Relaxed structures from a DFT study of interstitial H in amorphous In-Ga oxide (In:Ga = 1:1)

They can include metastable forms and reference structures, such as a clean host or a free molecule. Learned potentials proposed many of the starting structures, and made any amorphous part.

A periodic cell (Ga36HIn36O108, charge +1), relaxed in r2SCAN:
181
Lattice="13.3057 0 0 0 13.3057 0 0 0 13.3057" pbc="T T T"
In 8.68 6.201 0.122
O 11.609 10.857 0.108
O 10.227 7.679 0.347
In 0.473 1.578 0.478
O 7.87 4.237 0.544
O 2.196 5.896 0.452
In 5.734 4.397 0.551
O 4.992 2.398 0.743
Ga 11.804 4.07 0.834
In 5.939 8.383 0.799
Ga 9.052 2.867 0.94
O 6.033 10.464 0.884
O 6.553 6.348 1.102
In 2.833 7.662 1.105
Ga 7.908 0.066 1.331
O 12.581 5.659 1.296
Ga 2.235 11.082 1.298
O 12.12 0.579 1.475
In 12.936 9.674 1.528
O 9.485 12.507 1.483
Ga 3.177 2.334 1.64
O 1.785 9.322 1.589
O 9.278 9.622 1.812
O 7.952 1.8 1.906
O 13.271 3.182 1.916
O 10.444 3.555 1.905
In 1.17 5.004 1.967
O 1.736 1.016 2.083
O 0.567 11.48 2.087
O 9.237 6.283 2.391
O 4.467 8.059 2.357
Ga 9.937 8.017 2.481
O 3.508 11.793 2.456
O 6.599 12.998 2.542
O 2.851 3.904 2.577
O 11.817 8.248 2.615
Ga 9.653 11.161 2.726
Ga 12.594 12.608 2.67
In 6.067 1.855 2.825
O 5.625 4.111 2.809
In 7.3 5.519 2.895
In 5.567 11.203 2.868
O 4.094 1.397 3.007
Ga 2.874 0.038 3.259
O 1.074 6.685 3.327
O 11.381 11.336 3.36
In 13.195 2.058 3.686
O 8.289 3.896 3.747
O 6.268 9.352 3.674
In 10.235 4.556 3.791
Ga 12.635 7.124 3.825
Ga 4.059 4.379 3.876
O 8.369 11.268 4.033
Ga 5.065 7.833 4.093
O 12.014 5.442 4.168
O 12.651 0.16 4.279
O 3.773 6.162 4.346
O 9.326 8.459 4.277
O 6.584 6.754 4.404
Ga 7.815 9.552 4.618
O 2.124 0.333 4.85
O 6.817 1.594 4.771
O 11.476 2.904 4.773
O 1.047 3.223 4.924
Ga 2.113 6.732 4.878
O 5.708 12.069 4.874
In 7.611 13.002 4.96
Ga 11.466 12.034 5.196
Ga 7.684 3.1 5.289
O 4.028 3.314 5.375
O 12.138 7.955 5.43
O 1.586 8.459 5.445
O 10.044 13.274 5.409
O 9.101 5.656 5.63
Ga 10.486 8.686 5.728
Ga 10.62 1.658 5.84
In 12.969 4.464 5.84
O 4.455 8.397 5.773
Ga 7.322 6.034 5.911
O 10.509 10.504 5.875
O 3.008 11.152 5.955
In 2.443 2.081 6.067
O 6.608 4.336 6.112
O 1.073 6.007 6.207
Ga 2.948 9.399 6.173
O 9.07 2.584 6.318
O 7.777 9.69 6.431
O 12.745 11.837 6.495
In 1.421 12.514 6.545
In 4.681 12.212 6.588
In 0.231 7.855 7.037
O 7.767 12.806 7.07
O 0.859 1.179 7.178
In 4.854 3.979 7.186
O 11.636 5.458 7.171
Ga 9.903 5.969 7.236
In 9.174 11.29 7.229
O 3.315 0.303 7.268
O 9.751 7.835 7.281
O 6.824 6.896 7.459
O 11.283 2.041 7.567
O 3.796 5.72 7.636
In 4.608 7.556 7.781
O 0.313 3.928 7.951
Ga 7.623 8.698 8.011
O 2.792 8.776 7.973
O 3.133 3.031 8.057
Ga 13.034 2.148 8.175
O 12.295 9.157 8.194
O 1.145 11.133 8.207
Ga 12.508 11.07 8.25
In 9.456 2.779 8.358
O 5.566 11.868 8.441
O 5.799 9.04 8.516
O 9.086 4.91 8.578
O 10.77 11.757 8.567
In 2.172 4.892 8.677
Ga 6.921 13.25 8.684
O 5.474 1.19 8.836
Ga 12.428 5.411 8.832
O 0.632 6.533 8.851
O 8.797 9.99 8.871
O 5.997 4.151 8.976
O 7.901 1.673 9.083
In 3.4 1.196 9.172
In 10.462 8.501 9.224
Ga 2.057 9.953 9.228
In 7.204 5.784 9.362
Ga 5.258 10.46 9.539
Ga 6.316 2.548 9.74
O 11.093 6.549 9.699
O 8.178 7.686 9.68
O 13.009 1.409 9.844
O 12.145 4.125 10.149
O 3.508 10.638 10.17
O 7.728 12.627 10.243
O 2.889 6.532 10.339
In 9.607 11.472 10.327
O 12.914 11.597 10.254
O 9.858 2.809 10.451
O 5.757 6.901 10.532
Ga 1.212 7.227 10.549
O 1.044 9.036 10.489
O 2.249 13.247 10.48
Ga 0.405 13.19 10.634
O 1.81 3.935 10.669
In 10.178 4.923 10.697
O 4.127 2.188 10.96
Ga 6.967 8.257 11.005
O 10.766 9.572 11.007
O 6.214 9.941 11.019
In 8.528 1.105 11.298
In 11.528 1.877 11.272
O 8.115 5.258 11.32
O 10.384 13.264 11.258
Ga 0.195 4.351 11.403
O 6.867 2.468 11.497
Ga 3.175 11.947 11.496
H 7.802 4.387 11.642
O 0.123 6.175 11.607
Ga 4.25 6.535 11.567
In 12.77 10.086 11.621
Ga 3.154 3.474 11.862
O 4.85 12.554 11.914
O 4.455 4.779 12.249
O 8.73 11.116 12.234
O 12.939 0.422 12.26
In 5.391 1.204 12.376
In 6.669 11.445 12.39
O 12.671 3.214 12.637
O 10.612 5.168 12.746
O 7.697 8.127 12.701
O 4.3 7.846 12.849
O 2.07 11.49 12.839
O 7.214 0.14 12.935
O 9.848 1.756 12.995
In 12.046 6.859 13.04
O 13.096 8.618 13.032
In 9.72 9.563 13.009
O 2.306 2.631 13.284
In 10.965 12.915 13.286

A periodic cell (Ga36HIn36O108, charge +1), relaxed in HSE06:
181
Lattice="13.3057 0 0 0 13.3057 0 0 0 13.3057" pbc="T T T"
In 8.669 6.212 0.122
O 11.623 10.868 0.098
O 10.217 7.686 0.33
In 0.495 1.581 0.483
O 7.87 4.24 0.492
O 2.2 5.924 0.486
In 5.74 4.379 0.554
O 4.989 2.383 0.718
Ga 11.8 4.067 0.819
In 5.939 8.361 0.787
Ga 9.047 2.877 0.917
O 6.039 10.435 0.902
O 6.54 6.324 1.114
In 2.86 7.674 1.113
Ga 7.909 0.072 1.307
O 12.592 5.642 1.282
Ga 2.247 11.094 1.314
O 12.155 0.564 1.478
In 12.959 9.657 1.512
O 9.487 12.514 1.467
Ga 3.191 2.325 1.622
O 1.797 9.324 1.56
O 9.317 9.645 1.811
O 7.932 1.809 1.865
O 13.271 3.168 1.917
O 10.434 3.57 1.89
O 1.831 0.948 1.974
In 1.177 5.001 1.96
O 0.564 11.449 2.101
O 9.212 6.308 2.387
O 4.49 8.059 2.36
Ga 9.936 8.031 2.482
O 3.518 11.78 2.488
O 6.588 12.995 2.497
O 2.829 3.88 2.584
O 11.822 8.248 2.602
Ga 9.658 11.186 2.73
Ga 12.623 12.604 2.688
In 6.074 1.836 2.821
O 5.614 4.101 2.801
In 7.274 5.534 2.903
In 5.579 11.212 2.876
O 4.109 1.421 3.022
Ga 2.9 0.052 3.255
O 1.052 6.666 3.338
O 11.373 11.376 3.381
In 13.067 2.108 3.691
O 8.274 3.926 3.746
O 6.255 9.382 3.72
In 10.21 4.577 3.769
Ga 12.622 7.121 3.824
Ga 4.045 4.369 3.867
O 8.369 11.285 4.031
Ga 5.067 7.847 4.1
O 11.978 5.452 4.181
O 12.668 0.19 4.272
O 3.753 6.155 4.334
O 9.326 8.482 4.275
O 6.573 6.759 4.411
Ga 7.819 9.573 4.632
O 6.867 1.588 4.74
O 11.394 2.923 4.756
O 2.158 0.324 4.855
O 0.965 3.189 4.949
Ga 2.104 6.737 4.874
O 5.722 12.104 4.885
In 7.629 13.001 4.995
Ga 11.46 12.054 5.208
Ga 7.677 3.115 5.285
O 3.977 3.336 5.388
O 12.129 7.964 5.42
O 10.048 13.297 5.398
O 1.584 8.458 5.463
O 9.075 5.653 5.649
Ga 10.481 8.696 5.73
Ga 10.58 1.68 5.849
In 12.958 4.491 5.849
O 4.431 8.381 5.775
Ga 7.301 6.028 5.918
O 10.51 10.515 5.887
O 3.014 11.151 5.977
In 2.417 2.078 6.056
O 6.567 4.335 6.082
O 1.05 6.023 6.196
Ga 2.941 9.4 6.188
O 9.037 2.593 6.34
O 7.8 9.675 6.446
O 12.749 11.856 6.492
In 1.429 12.519 6.548
In 4.674 12.221 6.585
In 0.213 7.853 7.024
O 7.809 12.785 7.081
O 0.874 1.173 7.2
In 4.829 3.997 7.182
O 11.626 5.449 7.18
Ga 9.895 5.968 7.242
O 3.325 0.308 7.276
O 9.772 7.83 7.282
In 9.187 11.262 7.26
O 6.81 6.886 7.464
O 11.281 2.066 7.553
O 3.787 5.723 7.673
In 4.602 7.557 7.776
O 0.314 3.93 7.953
Ga 7.615 8.69 8.027
O 2.814 8.789 7.985
O 3.138 3.032 8.064
Ga 13.032 2.15 8.17
O 12.301 9.15 8.184
O 1.142 11.116 8.189
Ga 12.517 11.065 8.238
In 9.465 2.791 8.367
O 5.59 11.847 8.414
O 5.794 9.029 8.522
O 9.085 4.908 8.584
O 10.782 11.729 8.587
In 2.167 4.878 8.699
Ga 6.94 13.233 8.68
Ga 12.426 5.42 8.835
O 0.632 6.529 8.849
O 5.49 1.157 8.87
O 6.021 4.133 8.946
O 8.816 9.966 8.883
O 7.921 1.67 9.062
In 3.416 1.202 9.17
In 10.474 8.499 9.221
Ga 2.059 9.958 9.23
In 7.197 5.779 9.367
Ga 5.256 10.459 9.532
Ga 6.351 2.535 9.712
O 11.081 6.549 9.695
O 8.152 7.68 9.676
O 12.982 1.402 9.835
O 12.146 4.142 10.151
O 3.508 10.661 10.159
O 7.779 12.629 10.217
In 9.614 11.459 10.341
O 12.956 11.598 10.262
O 9.876 2.802 10.45
O 2.878 6.524 10.364
O 5.753 6.881 10.539
Ga 1.208 7.223 10.548
O 1.049 9.031 10.486
O 2.256 13.257 10.477
Ga 0.414 13.205 10.635
O 1.807 3.944 10.676
In 10.185 4.92 10.701
O 4.111 2.174 10.973
Ga 6.95 8.247 11.008
O 10.785 9.573 10.998
O 6.202 9.936 11.018
In 8.54 1.086 11.292
In 11.528 1.868 11.28
O 8.133 5.262 11.305
O 10.389 13.244 11.292
Ga 0.19 4.358 11.405
O 6.876 2.431 11.47
Ga 3.183 11.96 11.499
O 0.115 6.181 11.612
Ga 4.249 6.523 11.575
In 12.774 10.083 11.603
H 7.819 4.408 11.653
Ga 3.155 3.471 11.863
O 4.862 12.546 11.923
O 8.698 11.045 12.207
O 12.952 0.448 12.259
O 4.453 4.774 12.269
In 5.404 1.193 12.353
In 6.656 11.41 12.419
O 12.665 3.217 12.633
O 10.611 5.18 12.742
O 7.659 8.087 12.706
O 7.225 0.11 12.91
O 4.305 7.836 12.854
O 2.106 11.503 12.858
O 9.851 1.761 12.988
In 12.039 6.855 13.049
O 13.06 8.623 13.021
In 9.775 9.587 13.021
O 2.287 2.682 13.29
In 10.993 12.924 13.302

A periodic cell (Ga36In36O108), relaxed in r2SCAN:
180
Lattice="13.3057 0 0 0 13.3057 0 0 0 13.3057" pbc="T T T"
In 8.758 6.219 0.082
O 11.664 10.876 0.101
O 10.285 7.686 0.323
In 0.592 1.594 0.443
O 2.21 5.94 0.398
O 5.139 2.511 0.66
O 8.065 4.184 0.744
In 6.013 8.329 0.731
Ga 11.872 4.077 0.832
O 6.663 6.28 0.828
O 6.085 10.421 0.85
Ga 9.221 2.783 1.071
In 2.902 7.678 1.065
Ga 7.936 0.014 1.311
O 12.649 5.662 1.313
Ga 2.277 11.094 1.287
O 12.216 0.613 1.499
Ga 3.343 2.406 1.521
In 12.984 9.674 1.517
O 9.535 12.487 1.451
O 1.838 9.323 1.599
O 2.063 0.884 1.706
O 9.323 9.614 1.798
O 0.058 3.165 1.879
In 1.26 5.008 1.94
O 8.096 1.703 1.982
O 10.613 3.499 2.016
O 0.612 11.477 2.104
O 4.568 7.963 2.299
O 9.234 6.285 2.39
O 3.57 11.765 2.436
O 6.561 12.984 2.441
Ga 9.957 8.005 2.478
O 2.863 3.863 2.583
O 11.848 8.247 2.601
In 7.188 5.352 2.658
Ga 9.697 11.155 2.707
Ga 12.66 12.621 2.69
In 6.146 1.91 2.756
In 5.611 11.172 2.836
O 4.174 1.456 2.971
Ga 2.97 0.086 3.148
O 5.667 3.982 3.061
O 1.097 6.644 3.361
O 11.417 11.355 3.356
In 12.858 2.177 3.632
O 8.288 3.893 3.744
O 6.29 9.329 3.669
In 10.155 4.698 3.8
Ga 12.663 7.116 3.81
Ga 4.073 4.319 3.898
O 8.384 11.28 3.984
Ga 5.109 7.764 4.061
O 11.996 5.457 4.186
O 12.618 0.221 4.277
O 3.783 6.123 4.339
O 6.617 6.663 4.266
O 9.36 8.472 4.272
Ga 7.841 9.563 4.593
O 2.151 0.293 4.736
O 6.827 1.56 4.735
O 11.31 2.967 4.852
O 0.878 3.176 4.886
Ga 2.14 6.676 4.911
O 5.764 12.037 4.861
In 7.644 13.003 4.97
Ga 11.46 12.06 5.183
Ga 7.631 3.097 5.26
O 3.913 3.312 5.43
O 12.157 7.964 5.415
O 10.019 13.281 5.404
O 1.605 8.402 5.478
O 9.083 5.637 5.648
O 4.488 8.338 5.745
Ga 10.509 8.702 5.73
Ga 7.278 5.998 5.83
Ga 10.506 1.675 5.901
In 12.913 4.479 5.871
O 10.508 10.523 5.861
O 3.031 11.105 5.92
In 2.338 2.056 5.967
O 6.571 4.311 6.136
Ga 2.993 9.35 6.159
O 1.108 5.945 6.26
O 8.937 2.536 6.395
O 7.807 9.715 6.406
O 12.759 11.813 6.448
In 4.679 12.219 6.534
In 1.435 12.478 6.461
In 0.216 7.821 7.04
O 0.808 1.137 7.131
O 7.797 12.838 7.095
O 3.268 0.272 7.203
In 4.826 3.928 7.213
O 11.617 5.549 7.204
In 9.184 11.301 7.235
Ga 9.854 5.981 7.254
O 9.743 7.852 7.275
O 6.85 6.875 7.414
O 11.202 2.021 7.615
O 3.795 5.702 7.626
In 4.657 7.519 7.788
O 0.222 3.901 7.943
O 3.064 3.009 8.045
Ga 7.651 8.68 7.958
O 2.848 8.763 7.966
Ga 12.987 2.11 8.138
O 12.277 9.148 8.175
O 1.153 11.108 8.159
Ga 12.524 11.059 8.22
In 9.365 2.779 8.412
O 5.825 9.071 8.432
O 5.541 11.91 8.414
O 10.801 11.776 8.548
In 2.099 4.892 8.558
O 9.077 4.908 8.613
O 5.443 1.232 8.719
Ga 6.905 13.278 8.684
Ga 12.342 5.429 8.896
O 0.579 6.52 8.858
O 8.812 10.007 8.867
O 5.974 4.163 9.016
In 3.367 1.173 9.1
O 7.819 1.7 9.216
In 10.449 8.497 9.24
Ga 2.073 9.938 9.19
In 7.223 5.772 9.443
Ga 5.271 10.466 9.476
O 8.2 7.703 9.623
O 13.023 1.415 9.828
Ga 6.159 2.547 9.807
O 11.034 6.547 9.789
O 3.52 10.639 10.129
O 12.094 4.127 10.196
O 12.946 11.601 10.233
O 7.724 12.63 10.237
O 2.898 6.604 10.292
In 9.633 11.497 10.314
O 1.037 9.042 10.449
O 9.832 2.792 10.493
O 5.762 7 10.459
Ga 1.217 7.234 10.533
O 2.267 13.257 10.481
O 1.828 3.972 10.591
Ga 0.414 13.198 10.621
In 10.056 4.909 10.787
O 4.215 2.194 10.881
Ga 7.022 8.307 10.957
O 10.791 9.6 11
O 6.241 9.979 10.952
O 10.408 13.287 11.247
In 8.535 1.112 11.32
In 11.553 1.908 11.268
Ga 0.221 4.347 11.374
O 8.03 5.323 11.453
Ga 4.262 6.612 11.5
Ga 3.171 11.913 11.475
O 6.801 2.504 11.579
O 0.144 6.171 11.591
In 12.802 10.101 11.617
Ga 3.22 3.537 11.748
O 4.844 12.518 11.926
O 4.557 4.821 12.011
O 8.773 11.158 12.229
O 12.972 0.435 12.256
In 5.333 1.136 12.445
In 6.705 11.427 12.368
O 12.735 3.209 12.629
O 7.779 8.255 12.639
In 6.394 4.263 12.824
O 10.683 5.136 12.797
O 4.328 7.907 12.792
O 2.068 11.416 12.806
O 7.239 0.151 12.908
O 9.935 1.735 13.029
In 12.107 6.855 13.048
O 13.142 8.624 13.021
In 9.73 9.568 12.986
O 2.389 2.765 13.195
In 11.035 12.943 13.286

A periodic cell (Ga36HIn36O108, charge -1), relaxed in r2SCAN:
181
Lattice="13.3057 0 0 0 13.3057 0 0 0 13.3057" pbc="T T T"
O 2.419 2.656 0.04
In 8.707 6.213 0.109
O 11.583 10.846 0.072
O 10.207 7.688 0.361
In 0.536 1.635 0.543
O 5.263 2.7 0.544
O 2.219 5.794 0.478
O 7.991 4.199 0.766
O 6.626 6.314 0.841
In 5.969 8.336 0.759
Ga 11.808 4.092 0.894
O 5.999 10.43 0.871
Ga 9.151 2.799 1.067
In 2.877 7.579 1.074
Ga 7.876 0.058 1.302
O 12.583 5.705 1.323
Ga 2.236 10.977 1.292
O 9.434 12.475 1.409
O 12.061 0.594 1.476
Ga 3.6 2.836 1.461
In 12.871 9.611 1.544
O 1.805 9.213 1.596
O 9.269 9.636 1.773
O 13.3 3.212 1.927
O 8.034 1.727 2.02
O 10.517 3.509 2.033
In 1.141 5.048 2.044
O 0.557 11.347 2.033
O 1.261 0.719 2.314
O 4.536 7.847 2.327
O 9.147 6.285 2.414
O 3.46 11.803 2.424
O 6.44 13.034 2.368
O 4.04 1.394 2.534
Ga 9.855 8.014 2.469
In 7.081 5.334 2.65
Ga 12.782 12.662 2.611
O 2.811 3.946 2.678
O 11.741 8.229 2.675
Ga 9.691 11.174 2.678
In 6.07 1.873 2.809
In 5.513 11.225 2.834
O 5.515 3.951 3.031
Ga 2.83 0.135 3.122
O 11.427 11.354 3.257
O 0.994 6.701 3.427
In 13.212 1.986 3.663
O 6.178 9.358 3.664
O 8.192 3.933 3.782
In 10.08 4.691 3.782
Ga 12.534 7.076 3.885
O 8.309 11.324 3.889
Ga 4.005 4.39 4.018
Ga 5.045 7.773 4.104
O 11.938 5.372 4.156
O 9.191 8.496 4.232
O 12.748 0.044 4.318
O 6.507 6.595 4.313
O 3.626 6.141 4.487
Ga 7.734 9.65 4.566
O 11.508 2.749 4.748
O 6.784 1.557 4.765
O 5.737 12.087 4.837
O 2.466 0.3 4.878
O 1.059 3.155 4.926
Ga 1.951 6.661 5.04
In 7.654 13.003 4.968
Ga 11.533 11.992 5.104
Ga 7.658 3.063 5.304
O 10.046 13.193 5.352
O 4.026 3.272 5.473
O 11.926 7.85 5.481
O 9.163 5.717 5.667
O 1.477 8.355 5.722
Ga 10.317 8.703 5.694
Ga 10.61 1.568 5.835
In 12.817 4.253 5.773
Ga 7.352 6.013 5.845
O 4.428 8.379 5.761
O 10.5 10.512 5.787
O 2.999 11.079 5.937
In 2.449 2.055 6.125
O 6.672 4.307 6.222
O 0.731 5.921 6.212
O 9.083 2.54 6.285
Ga 2.91 9.33 6.255
O 7.754 9.87 6.365
O 12.779 11.749 6.45
In 4.637 12.238 6.509
In 1.438 12.462 6.461
O 0.829 1.092 7.086
O 7.834 12.883 7.054
In 4.873 4.019 7.237
O 11.252 4.509 7.215
In 13.228 7.758 7.172
O 9.502 7.933 7.226
In 9.272 11.387 7.193
O 3.308 0.279 7.344
Ga 10.039 5.997 7.28
O 6.822 6.902 7.396
O 11.262 1.736 7.595
O 3.768 5.748 7.616
In 4.704 7.558 7.781
Ga 7.709 8.749 7.887
O 0.361 3.774 7.959
Ga 13.008 1.999 8.136
O 3.169 3.022 8.128
O 2.975 8.844 8.071
O 1.181 11.183 8.232
In 9.642 2.944 8.284
O 11.478 6.746 8.321
O 12.249 9.287 8.266
Ga 12.542 11.14 8.265
O 5.889 9.11 8.43
O 5.572 11.96 8.38
Ga 6.966 0.017 8.629
Ga 12.467 5.145 8.596
O 10.829 11.892 8.55
In 2.219 4.861 8.743
O 9.107 5.032 8.708
O 5.549 1.277 8.838
O 8.855 10.083 8.813
O 0.683 6.376 8.866
O 8.012 1.822 9.002
O 5.967 4.266 9.058
In 3.474 1.174 9.219
In 10.437 8.477 9.198
Ga 2.087 9.98 9.236
In 7.257 5.868 9.427
Ga 5.284 10.511 9.436
Ga 6.473 2.642 9.639
O 8.21 7.791 9.628
O 13.058 1.428 9.869
O 12.061 4.312 10.183
O 3.553 10.666 10.16
O 7.807 12.753 10.175
O 2.889 6.546 10.328
In 9.647 11.522 10.286
O 12.941 11.629 10.295
O 9.924 2.831 10.456
O 5.755 7.056 10.453
Ga 1.204 7.217 10.494
O 1.035 9.029 10.45
O 2.287 13.239 10.524
O 1.774 3.949 10.71
Ga 0.449 13.21 10.685
In 10.038 4.952 10.83
H 10.481 6.766 10.778
Ga 7.012 8.383 10.942
O 6.243 10.056 10.935
O 4.082 2.153 11.019
O 10.761 9.582 10.97
In 8.598 1.164 11.261
In 11.58 1.904 11.32
O 10.448 13.294 11.27
Ga 0.152 4.429 11.4
O 6.85 2.51 11.46
O 7.946 5.325 11.483
Ga 4.277 6.615 11.499
Ga 3.197 11.915 11.517
O 0.121 6.244 11.627
In 12.761 10.078 11.615
Ga 3.164 3.522 11.843
O 4.505 4.825 12.028
O 4.855 12.547 11.968
O 8.734 11.164 12.177
O 13.025 0.475 12.308
In 5.377 1.19 12.385
In 6.677 11.444 12.418
O 7.721 8.299 12.644
O 12.715 3.254 12.651
In 6.412 4.284 12.713
O 4.287 7.89 12.81
O 2.086 11.4 12.83
O 7.238 0.19 12.876
O 10.622 5.073 12.889
O 9.859 1.771 13.011
In 11.994 6.844 13.027
O 13.053 8.609 13.038
In 9.679 9.568 12.96
In 10.972 12.909 13.299

A periodic cell (Ga36HIn36O108, charge -1), relaxed in HSE06:
181
Lattice="13.3057 0 0 0 13.3057 0 0 0 13.3057" pbc="T T T"
In 10.977 12.885 0.001
O 2.412 2.656 0.05
In 8.692 6.217 0.104
O 11.581 10.835 0.053
O 10.195 7.682 0.344
O 5.249 2.677 0.524
O 2.23 5.821 0.512
In 0.534 1.631 0.551
O 7.969 4.213 0.758
In 5.972 8.34 0.75
Ga 11.805 4.085 0.887
O 6.648 6.348 0.877
O 6.005 10.424 0.882
Ga 9.136 2.816 1.057
In 2.898 7.594 1.085
Ga 7.869 0.071 1.283
O 12.591 5.69 1.299
Ga 2.232 10.991 1.302
O 9.422 12.481 1.397
O 12.07 0.565 1.457
Ga 3.602 2.825 1.464
In 12.888 9.593 1.509
O 1.803 9.22 1.557
O 9.29 9.648 1.764
O 13.296 3.205 1.929
O 8.006 1.741 1.989
O 10.5 3.528 2.021
In 1.141 5.048 2.035
O 0.539 11.329 2.035
O 1.261 0.719 2.314
O 4.543 7.88 2.334
O 6.428 13.037 2.339
O 9.149 6.308 2.417
Ga 9.863 8.03 2.464
O 3.453 11.802 2.45
O 4.039 1.397 2.553
Ga 12.771 12.65 2.617
O 2.806 3.942 2.671
In 7.056 5.336 2.651
O 11.752 8.233 2.654
Ga 9.683 11.189 2.673
In 6.066 1.861 2.819
In 5.515 11.245 2.839
O 5.505 3.939 3.031
Ga 2.823 0.14 3.136
O 11.404 11.38 3.274
O 0.978 6.687 3.43
In 13.229 1.984 3.67
In 10.059 4.746 3.742
O 6.173 9.396 3.694
O 8.191 3.964 3.779
Ga 12.528 7.087 3.884
O 8.311 11.344 3.895
Ga 3.991 4.381 4.017
Ga 5.062 7.802 4.102
O 11.905 5.395 4.161
O 9.2 8.528 4.225
O 12.744 0.054 4.307
O 6.501 6.604 4.31
O 3.606 6.125 4.494
Ga 7.742 9.673 4.573
O 6.833 1.56 4.745
O 11.532 2.747 4.744
O 5.744 12.123 4.844
O 2.439 0.309 4.887
O 1.045 3.141 4.954
Ga 1.937 6.655 5.038
In 7.671 13.007 4.997
Ga 11.524 12.018 5.114
Ga 7.673 3.079 5.297
O 10.048 13.223 5.352
O 4.008 3.281 5.486
O 11.927 7.883 5.465
O 9.153 5.725 5.675
O 1.48 8.343 5.741
Ga 10.315 8.72 5.695
Ga 10.615 1.594 5.831
In 12.8 4.26 5.755
Ga 7.345 6.011 5.841
O 4.413 8.379 5.751
O 10.499 10.53 5.807
O 3 11.086 5.954
In 2.45 2.053 6.136
O 6.652 4.309 6.195
O 0.695 5.929 6.196
O 9.092 2.566 6.288
Ga 2.901 9.336 6.258
O 7.766 9.858 6.373
O 12.777 11.784 6.458
In 4.641 12.231 6.512
In 1.443 12.47 6.48
O 0.87 1.089 7.144
O 7.854 12.864 7.066
In 4.866 4.042 7.232
O 11.267 4.524 7.209
In 13.209 7.751 7.159
O 9.509 7.933 7.223
In 9.275 11.368 7.221
O 3.343 0.29 7.339
Ga 10.037 5.99 7.283
O 6.815 6.896 7.391
O 11.273 1.762 7.587
O 3.773 5.753 7.652
In 4.706 7.563 7.75
Ga 7.709 8.735 7.892
O 0.37 3.776 7.971
Ga 13.015 2.009 8.146
O 3.19 3.03 8.142
O 3.001 8.861 8.07
O 1.177 11.159 8.217
In 9.647 2.937 8.29
O 11.477 6.75 8.319
O 12.248 9.282 8.251
Ga 12.544 11.133 8.255
O 5.891 9.087 8.444
O 5.59 11.932 8.363
Ga 12.475 5.149 8.59
O 10.829 11.866 8.572
Ga 6.975 13.301 8.636
O 9.11 5.019 8.708
In 2.222 4.853 8.765
O 8.859 10.067 8.821
O 5.563 1.238 8.889
O 0.691 6.369 8.863
O 8.024 1.821 8.992
O 5.998 4.249 9.032
In 3.484 1.179 9.213
In 10.441 8.48 9.18
Ga 2.087 9.974 9.237
In 7.261 5.86 9.432
Ga 5.278 10.496 9.433
Ga 6.49 2.63 9.624
O 8.2 7.779 9.621
O 13.034 1.418 9.872
O 12.057 4.325 10.176
O 3.549 10.673 10.156
O 7.85 12.758 10.162
In 9.646 11.511 10.297
O 12.971 11.623 10.301
O 2.881 6.532 10.357
O 1.034 9.016 10.44
O 9.94 2.815 10.454
O 5.766 7.032 10.474
Ga 1.199 7.204 10.496
O 2.293 13.239 10.506
O 1.774 3.95 10.726
Ga 0.456 13.215 10.687
In 10.038 4.936 10.834
H 10.466 6.75 10.777
Ga 7.005 8.376 10.935
O 6.235 10.051 10.934
O 4.07 2.136 11.028
O 10.757 9.568 10.956
In 8.607 1.157 11.263
In 11.578 1.884 11.335
O 10.448 13.278 11.302
O 6.853 2.494 11.449
Ga 0.141 4.422 11.394
O 7.944 5.307 11.484
Ga 4.282 6.599 11.508
Ga 3.204 11.926 11.512
O 0.115 6.235 11.629
In 12.741 10.062 11.586
Ga 3.164 3.506 11.852
O 4.513 4.809 12.039
O 4.866 12.542 11.964
O 8.715 11.126 12.161
O 13.042 0.491 12.306
In 5.383 1.178 12.368
In 6.668 11.423 12.428
O 12.701 3.251 12.646
O 7.711 8.294 12.635
In 6.416 4.25 12.692
O 4.299 7.873 12.821
O 7.237 0.17 12.857
O 10.61 5.074 12.887
O 2.123 11.44 12.853
O 9.836 1.785 13.003
In 11.981 6.831 13.02
O 13.02 8.603 13.01
In 9.68 9.559 12.954
